Relaxed structures from a DFT study of an S vacancy near the interface of h-BN on monolayer MoS2

They can include metastable forms and reference structures, such as a clean host or a free molecule. Learned potentials proposed many of the starting structures, and made any amorphous part.

A periodic cell (B126Mo26N126S51, charge +2), relaxed in r2SCAN+rVV10:
329
Lattice="11.4384 0 0 0 19.8119 0 0 0 16.3476" pbc="T T T"
S 10.13 0.692 1.514
S 7.033 1.452 1.514
S 9.233 3.731 1.528
S 8.341 6.753 1.546
S 10.576 9.019 1.543
S 7.476 9.792 1.526
S 4.398 10.557 1.519
S 1.323 11.314 1.519
S 9.683 12.085 1.515
S 6.602 12.853 1.508
S 3.52 13.618 1.506
S 0.441 14.383 1.507
S 8.803 15.147 1.505
S 5.721 15.913 1.503
S 2.638 16.684 1.508
S 11.002 17.448 1.508
S 7.923 18.207 1.503
S 4.834 18.983 1.511
S 1.766 19.763 1.528
S 3.932 2.285 1.553
S 0.935 3.022 1.556
S 6.078 4.507 1.558
S 0.07 5.983 1.566
S 5.223 7.463 1.561
S 2.219 8.199 1.561
Mo 8.359 0.177 3.058
Mo 5.274 0.947 3.068
Mo 2.205 1.728 3.104
Mo 10.564 2.463 3.074
Mo 7.466 3.221 3.074
Mo 4.361 4.011 3.14
Mo 1.363 4.748 3.145
Mo 9.682 5.492 3.088
Mo 6.567 6.246 3.112
Mo 3.507 6.969 3.145
Mo 0.463 7.752 3.115
Mo 8.798 8.532 3.088
Mo 5.71 9.29 3.077
Mo 2.644 10.046 3.074
Mo 11.003 10.817 3.075
Mo 7.917 11.584 3.068
Mo 4.839 12.347 3.06
Mo 1.763 13.109 3.06
Mo 10.12 13.875 3.06
Mo 7.04 14.64 3.056
Mo 3.959 15.405 3.056
Mo 0.879 16.169 3.059
Mo 9.24 16.932 3.056
Mo 6.161 17.7 3.055
Mo 3.079 18.466 3.066
Mo 0.003 19.228 3.067
S 10.117 0.68 4.618
S 7.04 1.436 4.618
S 9.229 3.712 4.628
S 8.354 6.756 4.643
S 10.563 9.047 4.64
S 7.47 9.813 4.628
S 4.4 10.576 4.621
S 1.33 11.334 4.62
S 9.68 12.1 4.618
S 6.598 12.864 4.613
S 3.522 13.624 4.611
S 0.442 14.385 4.611
S 8.801 15.15 4.609
S 5.721 15.915 4.607
S 2.64 16.676 4.612
S 10.997 17.439 4.612
S 7.922 18.204 4.608
S 4.844 18.971 4.614
S 1.759 19.731 4.627
S 3.977 2.215 4.663
S 0.868 2.979 4.666
S 6.14 4.461 4.668
S 3.078 5.24 4.707
S 0.003 5.975 4.675
S 5.255 7.532 4.67
S 2.227 8.283 4.671
N 8.693 0.345 7.929
B 8.966 1.76 7.938
N 10.329 2.232 7.939
N 2.974 10.25 7.94
B 5.699 11.194 7.939
B 3.247 11.666 7.928
N 7.061 11.665 7.949
B 0.796 12.137 7.949
N 4.609 12.137 7.92
N 2.158 12.609 7.93
B 7.332 13.081 7.941
N 11.145 13.08 7.939
B 4.881 13.553 7.946
N 8.694 13.552 7.934
N 6.243 14.025 7.947
B 11.418 14.496 7.941
B 8.966 14.968 7.934
N 10.329 15.44 7.93
B 10.601 16.855 7.944
N 9.511 17.798 7.934
B 9.784 19.213 7.933
N 11.146 19.684 7.942
B 4.881 0.344 8.018
B 2.43 0.815 8.005
N 6.242 0.816 7.984
N 3.791 1.287 8.012
B 11.418 1.288 7.951
N 1.341 1.759 7.975
B 6.515 2.231 7.971
B 4.064 2.703 7.993
N 7.877 2.704 7.953
B 1.613 3.175 7.986
N 5.426 3.175 7.981
N 2.975 3.647 7.989
B 10.6 3.648 7.982
N 0.524 4.12 7.996
B 8.15 4.119 7.991
B 5.699 4.59 7.992
N 9.512 4.591 8.01
B 3.247 5.062 7.996
N 7.061 5.062 8.008
B 0.795 5.535 8.029
N 4.609 5.534 7.992
N 2.157 6.006 8.016
B 7.333 6.477 8.035
B 4.882 6.949 7.996
B 2.429 7.421 8.008
N 6.244 7.42 8.015
N 3.792 7.892 7.98
N 1.34 8.364 8.024
B 6.516 8.835 8.002
B 4.064 9.307 7.957
N 7.877 9.306 8.03
B 1.612 9.779 7.984
N 5.427 9.778 7.953
B 10.6 10.25 8.018
N 0.523 10.722 7.983
B 8.149 10.721 7.992
N 9.511 11.193 7.991
B 9.783 12.608 7.952
B 2.431 14.025 7.955
N 3.793 14.497 7.972
N 1.342 14.968 7.963
B 6.515 15.441 7.972
B 4.065 15.912 8.012
N 7.877 15.912 7.951
B 1.614 16.383 7.993
N 5.426 16.384 8.016
N 2.976 16.854 8.033
N 0.525 17.326 7.975
B 8.149 17.327 7.955
B 5.698 17.798 8.02
B 3.248 18.269 8.04
N 7.059 18.27 7.983
B 0.797 18.741 7.981
N 4.609 18.741 8.044
N 2.158 19.212 8.021
B 7.331 19.685 7.966
B 9.784 6.006 8.054
N 11.145 6.478 8.065
N 8.694 6.949 8.068
B 11.417 7.893 8.059
B 8.967 8.364 8.063
N 10.328 8.836 8.067
B 7.102 11.613 11.249
N 0.838 12.085 11.248
B 4.651 12.085 11.248
B 2.2 12.557 11.246
N 9.825 12.557 11.243
N 7.374 13.028 11.24
B 11.187 13.028 11.242
N 4.923 13.5 11.239
B 8.736 13.5 11.238
N 2.472 13.972 11.239
B 6.285 13.972 11.237
N 0.021 14.444 11.237
B 3.834 14.443 11.238
B 1.383 14.915 11.237
N 9.008 14.915 11.234
N 6.557 15.387 11.235
B 10.37 15.387 11.235
N 4.106 15.858 11.236
B 7.919 15.858 11.235
N 1.655 16.33 11.238
B 5.468 16.33 11.237
B 3.017 16.802 11.24
N 10.642 16.802 11.237
B 0.566 17.274 11.241
N 8.191 17.274 11.238
N 5.74 17.746 11.241
B 9.553 17.745 11.24
N 3.289 18.217 11.246
B 7.102 18.217 11.243
N 0.838 18.689 11.249
B 4.651 18.689 11.248
N 9.825 19.161 11.248
N 4.923 0.293 11.259
B 8.736 0.292 11.255
N 2.472 0.764 11.266
B 6.285 0.764 11.261
N 0.021 1.236 11.266
B 3.834 1.236 11.27
B 1.383 1.707 11.273
N 9.008 1.707 11.266
N 6.557 2.179 11.272
B 10.37 2.179 11.271
N 4.106 2.651 11.283
B 7.919 2.651 11.273
N 1.655 3.122 11.286
B 5.468 3.123 11.282
B 3.017 3.594 11.29
N 10.643 3.594 11.281
B 0.566 4.066 11.288
N 8.191 4.066 11.281
N 5.74 4.538 11.29
B 9.553 4.538 11.282
N 3.289 5.009 11.297
B 7.102 5.009 11.285
N 0.838 5.481 11.293
B 4.651 5.481 11.293
B 2.2 5.953 11.295
N 9.825 5.953 11.284
N 7.374 6.424 11.283
B 11.187 6.425 11.286
N 4.923 6.896 11.29
B 8.736 6.896 11.28
N 2.472 7.368 11.291
B 6.285 7.368 11.282
N 0.021 7.84 11.281
B 3.834 7.84 11.285
B 1.383 8.311 11.281
N 9.008 8.311 11.273
N 6.557 8.783 11.272
B 10.37 8.783 11.271
N 4.106 9.255 11.273
B 7.919 9.255 11.266
N 1.655 9.727 11.27
B 5.468 9.726 11.266
B 3.017 10.198 11.265
N 10.643 10.198 11.261
B 0.566 10.67 11.259
N 8.191 10.67 11.255
N 5.74 11.141 11.253
B 9.553 11.142 11.252
N 3.289 11.613 11.252
B 2.2 19.16 11.253
N 7.375 19.633 11.251
B 11.187 19.632 11.254
N 2.978 16.853 14.442
B 4.883 0.342 14.504
B 2.433 0.813 14.535
N 6.244 0.814 14.533
N 3.794 1.286 14.541
N 9.514 4.59 14.546
B 9.786 6.004 14.511
B 7.336 6.476 14.534
N 11.148 6.476 14.521
N 8.697 6.947 14.487
B 11.419 7.891 14.509
N 1.342 8.363 14.55
B 8.969 8.362 14.477
B 6.519 8.834 14.537
N 10.33 8.834 14.472
N 7.88 9.305 14.494
B 10.602 10.248 14.496
N 0.525 10.72 14.528
B 8.152 10.72 14.509
N 9.513 11.192 14.502
N 7.063 11.664 14.54
B 0.798 12.136 14.541
B 9.786 12.607 14.528
B 7.335 13.08 14.536
N 11.147 13.079 14.538
B 4.884 13.553 14.531
N 8.696 13.551 14.539
B 2.433 14.024 14.52
N 6.245 14.024 14.523
N 3.795 14.496 14.5
B 11.421 14.495 14.53
N 1.344 14.967 14.507
B 8.969 14.967 14.534
B 6.517 15.439 14.495
N 10.331 15.438 14.536
B 4.067 15.911 14.458
N 7.879 15.911 14.515
B 1.617 16.382 14.48
N 5.428 16.382 14.453
B 10.604 16.853 14.528
N 0.527 17.324 14.503
B 8.151 17.325 14.516
B 5.7 17.797 14.459
N 9.513 17.796 14.541
B 3.25 18.268 14.453
N 7.061 18.268 14.495
B 0.799 18.739 14.515
N 4.611 18.74 14.45
N 2.161 19.211 14.489
B 7.334 19.683 14.531
N 8.696 0.343 14.573
B 11.42 1.286 14.579
N 1.344 1.757 14.58
B 8.969 1.758 14.584
B 6.517 2.229 14.571
N 10.331 2.23 14.594
B 4.066 2.701 14.587
N 7.88 2.702 14.583
B 1.615 3.173 14.596
N 5.428 3.173 14.596
N 2.977 3.645 14.616
B 10.603 3.646 14.573
N 0.526 4.118 14.586
B 8.152 4.117 14.564
B 5.701 4.589 14.598
B 3.249 5.061 14.622
N 7.064 5.061 14.568
B 0.798 5.533 14.573
N 4.612 5.532 14.621
N 2.16 6.004 14.613
B 4.885 6.948 14.595
B 2.432 7.42 14.59
N 6.247 7.419 14.556
N 3.794 7.891 14.601
B 4.067 9.306 14.586
B 1.615 9.778 14.553
N 5.429 9.777 14.571
N 2.977 10.25 14.585
B 5.702 11.193 14.562
B 3.25 11.665 14.573
N 4.612 12.137 14.572
N 2.16 12.609 14.556
B 9.786 19.211 14.559
N 11.148 19.682 14.562

A periodic cell (B126Mo26N126S51, charge +2), relaxed in r2SCAN+rVV10:
329
Lattice="11.4384 0 0 0 19.8119 0 0 0 16.3476" pbc="T T T"
S 5.693 0.503 1.505
S 2.619 1.265 1.505
S 10.979 2.025 1.5
S 7.889 2.801 1.508
S 4.822 3.579 1.524
S 1.747 4.32 1.509
S 10.087 5.08 1.511
S 6.986 5.914 1.549
S 0.849 7.361 1.524
S 11.396 10.385 1.543
S 2.193 12.65 1.54
S 10.532 13.422 1.524
S 7.454 14.187 1.517
S 4.377 14.943 1.517
S 1.299 15.714 1.514
S 9.658 16.481 1.507
S 6.575 17.247 1.504
S 3.496 18.013 1.505
S 0.42 18.776 1.502
S 8.777 19.544 1.501
S 3.991 6.651 1.552
S 9.134 8.136 1.555
S 3.125 9.615 1.563
S 8.278 11.093 1.558
S 5.275 11.83 1.558
Mo 0.857 0.75 3.053
Mo 9.216 1.518 3.052
Mo 6.134 2.284 3.062
Mo 3.058 3.046 3.063
Mo 11.414 3.806 3.054
Mo 8.328 4.577 3.064
Mo 5.261 5.357 3.1
Mo 2.18 6.092 3.07
Mo 10.521 6.85 3.07
Mo 7.416 7.64 3.135
Mo 4.418 8.378 3.141
Mo 1.299 9.123 3.085
Mo 9.622 9.876 3.109
Mo 6.562 10.599 3.142
Mo 3.519 11.383 3.113
Mo 0.414 12.162 3.086
Mo 8.765 12.919 3.075
Mo 5.698 13.676 3.072
Mo 2.619 14.447 3.074
Mo 10.973 15.213 3.066
Mo 7.894 15.976 3.059
Mo 4.817 16.738 3.058
Mo 1.737 17.505 3.058
Mo 10.095 18.27 3.054
Mo 7.015 19.035 3.054
Mo 3.934 19.799 3.057
S 5.695 0.496 4.609
S 2.614 1.259 4.609
S 10.978 2.022 4.605
S 7.9 2.79 4.61
S 4.815 3.549 4.623
S 1.734 4.308 4.614
S 10.094 5.065 4.614
S 0.846 7.341 4.624
S 11.409 10.387 4.64
S 2.18 12.678 4.638
S 10.526 13.441 4.626
S 7.456 14.204 4.619
S 4.384 14.963 4.618
S 1.296 15.728 4.617
S 9.654 16.492 4.612
S 6.576 17.254 4.609
S 3.497 18.015 4.609
S 0.418 18.781 4.606
S 8.777 19.546 4.605
S 7.031 5.843 4.659
S 3.924 6.607 4.662
S 9.194 8.09 4.664
S 6.133 8.869 4.703
S 3.058 9.606 4.672
S 8.31 11.162 4.667
S 5.282 11.913 4.668
B 2.199 0.381 7.936
N 1.109 1.324 7.922
B 1.381 2.74 7.918
N 2.744 3.211 7.921
N 0.291 3.684 7.919
B 3.016 4.627 7.943
B 0.565 5.099 7.943
B 7.101 12.645 7.949
N 8.463 13.116 7.94
N 6.011 13.589 7.94
B 8.735 14.532 7.94
B 6.284 15.004 7.941
N 10.097 15.004 7.944
B 3.833 15.475 7.949
N 7.646 15.477 7.941
B 1.382 15.947 7.941
N 5.195 15.948 7.948
N 2.744 16.419 7.937
B 10.369 16.42 7.949
N 0.292 16.891 7.934
B 3.017 17.834 7.945
B 0.564 18.306 7.939
N 1.927 18.778 7.93
N 6.012 0.381 8.031
N 3.561 0.852 7.961
B 11.185 0.853 7.951
B 8.734 1.324 8.012
B 6.284 1.795 8.019
N 10.095 1.796 7.97
B 3.833 2.267 7.957
N 7.645 2.267 8.021
N 5.195 2.739 7.988
B 10.368 3.211 7.95
B 7.917 3.682 7.988
B 5.467 4.154 7.976
N 9.279 4.154 7.963
N 6.828 4.626 7.977
N 4.377 5.099 7.961
N 1.927 5.572 7.953
B 9.552 5.57 7.964
B 7.101 6.041 7.975
N 10.914 6.043 7.963
B 4.649 6.514 7.988
N 8.463 6.513 7.973
B 2.198 6.986 8.007
N 6.011 6.986 7.984
N 3.56 7.458 8.019
B 11.187 7.457 8.011
N 1.11 7.929 8.042
B 8.736 7.929 7.995
B 6.283 8.401 8
N 10.098 8.4 8.021
B 3.832 8.873 8.047
N 7.646 8.872 7.993
N 5.194 9.344 8.027
B 10.37 9.815 8.037
B 7.918 10.287 7.99
B 5.466 10.759 8.008
N 9.28 10.758 8.005
N 6.828 11.23 7.972
B 0.565 11.702 8.047
N 4.376 11.702 8.017
N 1.926 12.174 8.049
B 9.553 12.173 7.984
N 10.914 12.644 8.004
B 4.649 13.117 7.976
B 2.198 13.588 7.996
N 3.56 14.06 7.968
B 11.186 14.06 7.97
N 1.109 14.531 7.964
B 7.918 16.892 7.976
B 5.468 17.363 7.979
N 9.279 17.364 7.974
N 6.829 17.835 8.007
N 4.378 18.306 7.977
B 9.551 18.779 7.991
B 7.101 19.25 8.03
N 10.913 19.25 7.961
B 4.651 19.721 7.994
N 8.462 19.722 8.029
B 1.382 9.344 8.072
N 2.743 9.816 8.08
N 0.292 10.287 8.07
B 3.015 11.231 8.056
N 2.182 0.427 11.234
B 5.995 0.427 11.236
B 3.544 0.899 11.236
N 11.17 0.899 11.233
B 1.093 1.371 11.236
N 8.719 1.371 11.237
N 6.268 1.843 11.242
B 10.08 1.842 11.239
N 3.816 2.314 11.242
B 7.629 2.314 11.244
N 1.365 2.786 11.243
B 5.178 2.786 11.248
B 2.727 3.257 11.248
N 10.353 3.258 11.247
B 0.276 3.729 11.25
B 10.081 15.05 11.249
N 3.817 15.522 11.248
B 7.63 15.522 11.248
N 1.366 15.994 11.243
B 5.178 15.994 11.246
B 2.727 16.466 11.241
N 10.353 16.465 11.239
B 0.276 16.937 11.237
N 7.902 16.937 11.238
N 5.451 17.409 11.238
B 9.264 17.409 11.236
N 2.999 17.881 11.235
B 6.812 17.881 11.236
N 0.549 18.352 11.232
B 4.361 18.353 11.235
B 1.91 18.824 11.233
N 9.536 18.824 11.233
N 7.085 19.296 11.233
B 10.898 19.296 11.232
N 4.633 19.767 11.234
B 8.446 19.768 11.234
N 7.902 3.729 11.254
N 5.451 4.201 11.26
B 9.263 4.201 11.256
N 3 4.673 11.261
B 6.812 4.673 11.264
N 0.549 5.144 11.26
B 4.362 5.144 11.267
B 1.91 5.616 11.266
N 9.536 5.616 11.268
N 7.085 6.088 11.279
B 10.897 6.088 11.269
N 4.634 6.559 11.281
B 8.447 6.559 11.278
N 2.183 7.031 11.277
B 5.996 7.031 11.286
B 3.544 7.503 11.283
N 11.17 7.503 11.278
B 1.093 7.975 11.279
N 8.719 7.975 11.287
N 6.268 8.446 11.295
B 10.081 8.447 11.282
N 3.817 8.918 11.291
B 7.63 8.918 11.291
N 1.366 9.39 11.282
B 5.178 9.39 11.292
B 2.727 9.862 11.284
N 10.353 9.861 11.281
B 0.276 10.334 11.278
N 7.902 10.333 11.289
N 5.451 10.805 11.29
B 9.264 10.805 11.281
N 3 11.277 11.28
B 6.812 11.277 11.285
N 0.548 11.748 11.272
B 4.361 11.748 11.28
B 1.91 12.22 11.271
N 9.536 12.22 11.271
N 7.085 12.692 11.273
B 10.898 12.692 11.265
N 4.634 13.164 11.27
B 8.447 13.164 11.266
N 2.183 13.635 11.26
B 5.995 13.636 11.265
B 3.544 14.107 11.259
N 11.17 14.107 11.254
B 1.093 14.579 11.252
N 8.719 14.579 11.254
N 6.268 15.05 11.252
N 6.014 0.381 14.436
B 7.103 19.25 14.437
N 8.464 19.722 14.436
B 2.201 0.381 14.529
N 3.563 0.852 14.508
B 11.187 0.853 14.513
N 1.111 1.324 14.546
B 8.736 1.325 14.459
B 6.286 1.796 14.463
N 10.098 1.796 14.498
B 3.836 2.267 14.527
N 7.647 2.268 14.463
N 5.197 2.739 14.509
B 10.37 3.211 14.535
B 7.919 3.682 14.52
B 5.469 4.154 14.546
N 9.281 4.154 14.545
B 2.201 6.986 14.537
B 11.189 7.457 14.534
N 1.112 7.93 14.505
B 1.384 9.344 14.489
N 2.745 9.816 14.506
B 10.372 9.816 14.528
N 0.294 10.287 14.481
B 3.017 11.231 14.514
B 0.567 11.702 14.491
N 1.928 12.174 14.49
N 10.916 12.645 14.522
B 2.2 13.589 14.521
N 3.562 14.061 14.547
B 11.188 14.061 14.534
N 1.111 14.532 14.53
B 3.835 15.477 14.544
B 1.384 15.948 14.54
N 5.197 15.949 14.54
N 2.746 16.42 14.541
B 10.371 16.421 14.53
N 0.294 16.892 14.539
B 7.92 16.893 14.503
B 5.47 17.364 14.496
N 9.282 17.364 14.496
B 3.019 17.835 14.523
N 6.831 17.836 14.464
B 0.566 18.307 14.526
N 4.381 18.307 14.491
N 1.929 18.778 14.531
B 9.554 18.779 14.473
N 10.915 19.251 14.5
B 4.653 19.722 14.474
B 1.384 2.739 14.562
N 2.746 3.211 14.567
N 0.294 3.683 14.568
B 3.018 4.626 14.569
N 6.83 4.626 14.556
B 0.567 5.098 14.564
N 4.38 5.098 14.572
N 1.929 5.571 14.566
B 9.554 5.57 14.566
B 7.103 6.041 14.586
N 10.916 6.043 14.559
B 4.652 6.513 14.578
N 8.465 6.513 14.591
N 6.013 6.985 14.603
N 3.562 7.458 14.553
B 8.738 7.929 14.588
B 6.286 8.4 14.612
N 10.1 8.401 14.551
B 3.834 8.873 14.553
N 7.648 8.872 14.614
N 5.196 9.345 14.603
B 7.921 10.288 14.597
B 5.468 10.76 14.591
N 9.283 10.759 14.563
N 6.83 11.231 14.607
N 4.378 11.703 14.558
B 9.555 12.174 14.555
B 7.103 12.647 14.596
B 4.651 13.118 14.565
N 8.465 13.118 14.586
N 6.013 13.59 14.591
B 8.738 14.534 14.565
B 6.286 15.006 14.563
N 10.099 15.005 14.55
N 7.648 15.478 14.556

A periodic cell (B126Mo26N126S51, charge +3, net moment 1 μB), relaxed in r2SCAN+rVV10:
329
Lattice="11.4384 0 0 0 19.8119 0 0 0 16.3476" pbc="T T T"
S 5.765 0.182 1.51
S 2.69 0.945 1.51
S 11.047 1.702 1.505
S 7.961 2.474 1.51
S 4.892 3.261 1.527
S 1.812 3.996 1.511
S 10.16 4.754 1.511
S 7.063 5.581 1.546
S 4.046 6.323 1.548
S 0.917 7.036 1.52
S 9.213 7.807 1.549
S 0.018 10.059 1.54
S 2.262 12.322 1.54
S 10.604 13.1 1.523
S 7.521 13.869 1.516
S 4.446 14.626 1.517
S 1.372 15.392 1.516
S 9.729 16.163 1.509
S 6.646 16.928 1.507
S 3.569 17.692 1.51
S 0.492 18.456 1.508
S 8.848 19.222 1.506
S 3.177 9.29 1.558
S 8.35 10.781 1.553
S 5.34 11.52 1.553
Mo 0.928 0.43 3.058
Mo 9.287 1.195 3.057
Mo 6.206 1.964 3.066
Mo 3.127 2.727 3.068
Mo 0.046 3.483 3.059
Mo 8.4 4.251 3.065
Mo 5.331 5.039 3.102
Mo 2.245 5.768 3.069
Mo 10.593 6.526 3.069
Mo 7.504 7.301 3.13
Mo 4.459 8.048 3.133
Mo 1.36 8.798 3.082
Mo 9.687 9.551 3.108
Mo 6.634 10.3 3.133
Mo 3.587 11.057 3.112
Mo 0.481 11.835 3.085
Mo 8.838 12.599 3.072
Mo 5.765 13.358 3.07
Mo 2.692 14.122 3.074
Mo 11.043 14.891 3.067
Mo 7.966 15.656 3.06
Mo 4.889 16.417 3.061
Mo 1.809 17.181 3.061
Mo 10.168 17.948 3.058
Mo 7.086 18.713 3.058
Mo 4.008 19.478 3.061
S 5.768 0.174 4.613
S 2.685 0.939 4.613
S 11.047 1.7 4.61
S 7.971 2.466 4.616
S 4.886 3.232 4.627
S 1.801 3.99 4.62
S 10.164 4.744 4.618
S 0.913 7.019 4.628
S 0.034 10.06 4.641
S 2.248 12.349 4.638
S 10.596 13.118 4.627
S 7.523 13.883 4.619
S 4.454 14.64 4.621
S 1.368 15.405 4.618
S 9.725 16.171 4.613
S 6.649 16.932 4.611
S 3.569 17.694 4.611
S 0.489 18.459 4.609
S 8.849 19.223 4.608
S 7.105 5.52 4.662
S 3.985 6.286 4.665
S 9.268 7.764 4.666
S 6.198 8.547 4.668
S 3.118 9.28 4.672
S 8.377 10.844 4.667
S 5.348 11.594 4.668
B 11.131 1 7.947
N 1.055 1.471 7.941
B 1.328 2.886 7.944
N 0.237 3.829 7.93
B 0.51 5.245 7.936
N 1.872 5.716 7.942
N 10.859 6.189 7.944
N 5.957 13.735 7.936
B 6.229 15.15 7.922
B 3.778 15.622 7.944
N 7.592 15.622 7.921
N 5.14 16.094 7.921
N 2.688 16.565 7.941
B 10.314 16.565 7.946
N 0.238 17.037 7.939
B 7.864 17.038 7.936
B 5.413 17.51 7.945
N 9.225 17.509 7.939
B 2.962 17.981 7.943
B 0.51 18.453 7.932
N 1.873 18.924 7.936
N 10.859 19.396 7.938
B 4.596 0.056 7.999
N 8.408 0.057 7.995
B 2.145 0.527 7.955
N 5.957 0.527 8.033
N 3.507 0.999 7.995
B 8.68 1.471 8.006
B 6.229 1.942 8.047
N 10.041 1.943 7.971
B 3.779 2.414 8.006
N 7.591 2.414 8.043
N 5.14 2.885 8.044
N 2.69 3.357 7.969
B 10.314 3.358 7.959
B 7.863 3.829 8.02
B 5.412 4.3 8.025
N 9.224 4.301 7.979
B 2.962 4.772 7.968
N 6.773 4.772 8.024
N 4.323 5.243 7.994
B 9.497 5.716 7.966
B 7.046 6.187 7.996
B 4.595 6.659 7.986
N 8.408 6.659 7.979
B 2.144 7.132 7.971
N 5.957 7.131 7.985
N 3.506 7.604 7.982
B 11.132 7.604 7.979
N 1.055 8.076 7.992
B 8.681 8.075 7.987
B 6.229 8.546 7.982
N 10.043 8.547 8.001
B 3.777 9.019 8.002
N 7.591 9.018 7.986
B 1.327 9.491 8.035
N 5.139 9.49 7.988
N 2.688 9.963 8.036
B 10.315 9.962 8.035
B 7.864 10.433 7.997
B 5.412 10.905 7.988
N 9.226 10.905 8.028
B 2.96 11.378 8.037
N 6.774 11.376 7.978
N 4.322 11.849 8.001
B 9.498 12.32 8.022
B 7.047 12.792 7.962
B 4.594 13.264 7.97
N 8.409 13.262 7.976
B 2.143 13.735 8.017
N 3.505 14.207 7.975
B 11.131 14.206 8.012
N 1.054 14.678 8.005
B 8.681 14.678 7.954
N 10.043 15.149 7.97
B 1.327 16.093 7.96
N 6.775 17.982 7.956
N 4.324 18.453 7.961
B 9.497 18.925 7.955
B 7.046 19.397 7.998
N 0.238 10.434 8.064
B 0.51 11.849 8.066
N 1.871 12.321 8.06
N 10.859 12.791 8.051
N 2.225 0.431 11.238
B 6.038 0.431 11.239
B 3.587 0.902 11.241
N 11.213 0.903 11.238
B 1.136 1.374 11.241
N 8.762 1.375 11.241
N 6.311 1.846 11.246
B 10.124 1.846 11.242
N 3.86 2.318 11.248
B 7.673 2.318 11.248
N 1.409 2.79 11.248
B 1.136 14.582 11.25
N 6.311 15.054 11.249
B 10.124 15.054 11.247
N 3.86 15.526 11.246
B 7.673 15.526 11.245
N 1.409 15.998 11.241
B 5.222 15.997 11.244
B 2.77 16.469 11.241
N 10.396 16.469 11.239
B 0.319 16.941 11.238
N 7.945 16.941 11.238
N 5.494 17.412 11.238
B 9.307 17.413 11.236
N 3.043 17.884 11.236
B 6.856 17.884 11.237
N 0.592 18.356 11.235
B 4.404 18.356 11.237
B 1.953 18.828 11.236
N 9.579 18.828 11.234
N 7.128 19.299 11.236
B 10.941 19.299 11.235
N 4.677 19.771 11.238
B 8.49 19.771 11.236
B 5.221 2.789 11.252
B 2.77 3.261 11.253
N 10.396 3.261 11.25
B 0.319 3.733 11.253
N 7.945 3.733 11.257
N 5.494 4.205 11.263
B 9.307 4.205 11.258
N 3.043 4.676 11.264
B 6.856 4.677 11.266
N 0.592 5.148 11.263
B 4.405 5.148 11.27
B 1.953 5.62 11.268
N 9.579 5.62 11.268
N 7.128 6.092 11.278
B 10.941 6.092 11.269
N 4.677 6.563 11.281
B 8.49 6.564 11.277
N 2.226 7.035 11.277
B 6.038 7.035 11.284
B 3.587 7.507 11.282
N 11.213 7.507 11.276
B 1.136 7.979 11.277
N 8.762 7.979 11.283
N 6.311 8.45 11.29
B 10.124 8.45 11.28
N 3.86 8.922 11.286
B 7.672 8.922 11.286
N 1.409 9.393 11.278
B 5.221 9.394 11.287
B 2.77 9.865 11.28
N 10.396 9.865 11.278
B 0.319 10.337 11.275
N 7.944 10.337 11.283
N 5.494 10.809 11.282
B 9.306 10.809 11.276
N 3.043 11.28 11.274
B 6.855 11.28 11.278
N 0.592 11.752 11.268
B 4.404 11.752 11.274
B 1.953 12.224 11.266
N 9.579 12.224 11.267
N 7.128 12.695 11.268
B 10.941 12.695 11.262
N 4.677 13.167 11.264
B 8.489 13.167 11.262
N 2.226 13.639 11.257
B 6.038 13.639 11.26
B 3.587 14.111 11.255
N 11.213 14.111 11.252
N 8.762 14.582 11.251
N 5.962 0.527 14.444
B 6.234 1.942 14.445
B 4.601 0.056 14.475
N 8.412 0.056 14.475
B 2.15 0.527 14.519
N 3.511 0.998 14.484
B 11.136 0.999 14.527
N 1.06 1.47 14.536
B 8.684 1.471 14.473
N 10.046 1.942 14.509
B 3.783 2.413 14.491
N 7.595 2.414 14.451
B 1.332 2.885 14.549
N 5.145 2.885 14.464
N 2.694 3.356 14.536
B 10.318 3.357 14.537
B 7.867 3.828 14.499
B 5.417 4.299 14.514
N 9.228 4.3 14.534
N 6.778 4.771 14.525
B 1.332 9.49 14.519
N 2.693 9.962 14.533
B 10.32 9.961 14.524
N 0.243 10.433 14.483
N 9.231 10.904 14.534
B 2.965 11.377 14.517
B 0.515 11.848 14.466
N 1.876 12.32 14.47
B 9.503 12.32 14.51
N 10.864 12.79 14.466
N 8.414 13.262 14.541
B 2.148 13.735 14.491
N 3.509 14.206 14.53
B 11.136 14.206 14.485
N 1.059 14.677 14.486
B 8.686 14.678 14.541
N 10.047 15.149 14.516
B 3.782 15.622 14.543
B 1.331 16.093 14.519
N 2.693 16.565 14.534
B 10.319 16.565 14.529
N 0.242 17.036 14.533
B 7.868 17.038 14.539
B 5.417 17.51 14.529
N 9.23 17.509 14.532
B 2.966 17.98 14.528
N 6.779 17.982 14.515
B 0.515 18.452 14.536
N 4.328 18.453 14.509
N 1.877 18.924 14.532
B 9.501 18.925 14.513
B 7.051 19.396 14.473
N 10.863 19.396 14.529
N 0.242 3.828 14.571
B 2.966 4.771 14.562
B 0.514 5.243 14.584
N 4.328 5.243 14.559
N 1.877 5.715 14.589
B 9.502 5.715 14.57
B 7.05 6.186 14.576
N 10.864 6.187 14.588
B 4.6 6.658 14.59
N 8.412 6.658 14.587
B 2.148 7.131 14.578
N 5.961 7.13 14.611
N 3.51 7.603 14.591
B 11.137 7.603 14.569
N 1.06 8.075 14.556
B 8.685 8.074 14.591
B 6.234 8.546 14.618
N 10.047 8.546 14.564
B 3.782 9.019 14.581
N 7.596 9.018 14.612
N 5.144 9.49 14.613
B 7.869 10.433 14.581
B 5.416 10.905 14.589
N 6.779 11.376 14.589
N 4.326 11.848 14.555
B 7.052 12.792 14.571
B 4.599 13.264 14.555
N 5.961 13.735 14.58
B 6.234 15.151 14.572
N 7.596 15.622 14.566
N 5.144 16.094 14.563
